Relaxed structures from a DFT study of a free-standing 0.68 nm thick (110) film of WSi2 (I4/mmm); 3 atomic layers, with 5.6 H atoms/nm² adsorbed in an ordered layer on the top face

They can include metastable forms, forms that only their symmetry keeps from distorting, and reference structures, such as a clean host or a free molecule. Many lattices were held, and may come from another functional.

A film (1 H, 6 Si and 3 W atoms), relaxed in PBEsol:
10
Lattice="4.5148 0 0 2.227 3.9273 0 0 0 19.5" pbc="T T F"
Si 2.405 1.427 7.31
Si 4.598 2.704 7.305
W 0.132 0.101 7.424
Si 1.246 0.762 9.598
W 3.502 2.067 9.595
Si 5.747 3.384 9.595
W 0.109 0.148 11.797
Si 2.359 1.498 11.914
Si 4.565 2.782 11.911
H 4.465 0.555 13.497

A film (1 H, 6 Si and 3 W atoms), relaxed in PBEsol:
10
Lattice="4.5148 0 0 2.227 3.9273 0 0 0 19.5" pbc="T T F"
Si 2.291 1.325 7.42
Si 4.491 2.606 7.426
W 0.019 0.002 7.522
Si 1.135 0.658 9.703
W 3.388 1.97 9.71
Si 5.642 3.283 9.708
W 0.011 0.01 11.926
Si 2.276 1.332 12.017
Si 4.483 2.617 12.025
H 6.691 3.916 13.677

A film (1 H, 6 Si and 3 W atoms), relaxed in PBEsol:
10
Lattice="4.5148 0 0 2.227 3.9273 0 0 0 19.5" pbc="T T F"
Si 2.318 1.349 7.334
Si 4.489 2.613 7.344
W 0.036 0.019 7.527
W 3.417 1.99 9.622
Si 1.165 0.679 9.684
Si 5.658 3.296 9.669
W 0.008 0.004 11.791
Si 4.478 2.608 11.928
Si 2.261 1.316 12.294
H 2.102 1.227 13.814

A film (1 H, 6 Si and 3 W atoms), relaxed in PBEsol:
10
Lattice="4.5148 0 0 2.227 3.9273 0 0 0 19.5" pbc="T T F"
Si 2.332 1.242 7.328
Si 4.524 2.519 7.327
W 2.283 3.847 7.448
Si 1.186 0.558 9.617
W 3.432 1.875 9.614
Si 5.686 3.179 9.616
W 2.32 3.786 11.81
Si 2.38 1.146 11.93
Si 4.587 2.432 11.928
H 2.589 3.353 13.491

A film (1 H, 6 Si and 3 W atoms), relaxed in PBEsol:
10
Lattice="4.5148 0 0 2.227 3.9273 0 0 0 19.5" pbc="T T F"
Si 2.264 1.259 7.359
Si 4.457 2.536 7.359
W 2.216 3.862 7.477
Si 1.118 0.575 9.649
W 3.364 1.892 9.647
Si 5.618 3.196 9.649
W 2.248 3.807 11.847
Si 2.308 1.17 11.964
Si 4.513 2.455 11.964
H 2.478 3.414 13.542

A film (1 H, 6 Si and 3 W atoms), relaxed in r2SCAN:
10
Lattice="4.5148 0 0 2.227 3.9273 0 0 0 19.5" pbc="T T F"
Si 2.273 1.246 7.351
Si 4.464 2.523 7.351
W 2.223 3.851 7.468
Si 1.122 0.564 9.646
W 3.369 1.883 9.64
Si 5.625 3.187 9.646
W 2.249 3.806 11.865
Si 2.313 1.171 11.958
Si 4.509 2.451 11.958
H 2.436 3.485 13.575
